Relaxed structures: P63/mmc Hf(0001) on R-3m KLaS2(0001)

7 cells of Hf(0001) on 4 of KLaS2(0001), with [41-50] along [1-210]; the film is strained by +1.5% and +1.5% in the plane and −0.5% along its normal. The learned potential PET-MAD placed the film on the substrate, for up to three pairs of terminations. DFT then relaxed up to 6 Å on each side of the interface, with the rest of the substrate held and the rest of the film rigid, and the same atoms of each slab alone.

The interface (Hf35K12La12S24), relaxed in r2SCAN+rVV10:
83
Lattice="-8.5438 0 0 4.2719 -7.3992 0 0 0 48" pbc="T T F"
K -2.17 -3.719 6.769
K -4.306 -0.02 6.769
S -0.037 -4.953 8.506
S -2.173 -1.253 8.506
S -4.249 -4.918 8.58
S -6.385 -1.219 8.58
La 2.153 -6.157 10.032
La 0.017 -2.457 10.032
La -2.157 -6.176 10.128
La -4.293 -2.477 10.128
S 0.026 -7.382 11.625
S -2.11 -3.683 11.625
S 2.108 -3.716 11.619
S -0.028 -0.016 11.619
K -4.272 -4.933 13.675
K 0 -4.933 13.675
K -6.408 -1.233 13.675
K -2.136 -1.233 13.675
S -2.136 -6.166 15.768
S 2.136 -6.166 15.768
S -4.272 -2.466 15.768
S 0 -2.466 15.768
La -2.136 -3.7 17.306
La 2.136 -3.7 17.306
La -4.272 0 17.306
La 0 0 17.306
S -4.272 -4.933 18.843
S 0 -4.933 18.843
S -6.408 -1.233 18.843
S -2.136 -1.233 18.843
K -2.136 -6.166 20.936
K 2.136 -6.166 20.936
K -4.272 -2.466 20.936
K 0 -2.466 20.936
S -4.245 -7.386 23.008
S -6.381 -3.687 23.008
S -2.159 -3.715 22.993
S -4.293 -0.013 22.993
La 0.017 -4.924 24.501
La -2.118 -1.226 24.499
La -4.291 -4.946 24.597
La -6.425 -1.245 24.594
S 2.108 -6.185 26.029
S -0.024 -2.481 26.024
S -2.104 -6.148 26.083
S -4.24 -2.452 26.076
K 0.03 -7.391 27.863
K -2.099 -3.676 27.863
Hf -5.139 -3.906 31.343
Hf 0.927 -1.803 31.334
Hf 2.74 -7.111 31.357
Hf -2.696 -6.034 31.375
Hf 0.297 -5.006 31.4
Hf -2.131 -2.883 31.469
Hf -4.548 -0.767 31.463
Hf -4.546 -5.679 33.71
Hf 1.565 -3.556 33.708
Hf -0.857 -1.442 33.74
Hf -6.399 -0.408 33.745
Hf 0.987 -6.744 33.762
Hf -1.475 -4.662 33.774
Hf -3.948 -2.545 33.779
Hf 2.791 -7.114 36.283
Hf -2.702 -6.057 36.283
Hf 0.35 -5 36.283
Hf -5.143 -3.943 36.283
Hf -2.092 -2.886 36.283
Hf 0.96 -1.828 36.283
Hf -4.533 -0.771 36.283
Hf 0.963 -6.766 38.836
Hf -4.529 -5.709 38.836
Hf -1.478 -4.652 38.836
Hf 1.574 -3.595 38.836
Hf -3.919 -2.538 38.836
Hf -0.868 -1.481 38.836
Hf -6.36 -0.424 38.836
Hf 2.796 -7.123 41.235
Hf -2.697 -6.066 41.235
Hf 0.355 -5.009 41.235
Hf -5.138 -3.952 41.235
Hf -2.086 -2.895 41.235
Hf 0.965 -1.838 41.235
Hf -4.527 -0.781 41.235

The strained slab of P63/mmc Hf(0001) alone (Hf35), relaxed in r2SCAN+rVV10:
35
Lattice="-8.5438 0 0 4.2719 -7.3992 0 0 0 23.04" pbc="T T F"
Hf 2.756 -7.09 6.632
Hf -2.737 -6.034 6.632
Hf 0.314 -4.976 6.632
Hf -5.178 -3.919 6.632
Hf -2.127 -2.862 6.632
Hf 0.925 -1.805 6.632
Hf -4.568 -0.748 6.632
Hf 0.948 -6.737 8.981
Hf -4.545 -5.68 8.981
Hf -1.493 -4.623 8.981
Hf 1.558 -3.566 8.981
Hf -3.934 -2.509 8.981
Hf -0.883 -1.452 8.981
Hf -6.376 -0.395 8.981
Hf 2.784 -7.103 11.519
Hf -2.708 -6.046 11.519
Hf 0.343 -4.989 11.519
Hf -5.149 -3.932 11.519
Hf -2.098 -2.875 11.519
Hf 0.954 -1.818 11.519
Hf -4.539 -0.761 11.519
Hf 0.957 -6.755 14.073
Hf -4.535 -5.698 14.073
Hf -1.484 -4.641 14.073
Hf 1.567 -3.584 14.073
Hf -3.925 -2.527 14.073
Hf -0.874 -1.47 14.073
Hf -6.366 -0.413 14.073
Hf 2.79 -7.112 16.472
Hf -2.703 -6.056 16.472
Hf 0.348 -4.998 16.472
Hf -5.144 -3.941 16.472
Hf -2.093 -2.884 16.472
Hf 0.959 -1.827 16.472
Hf -4.534 -0.77 16.472
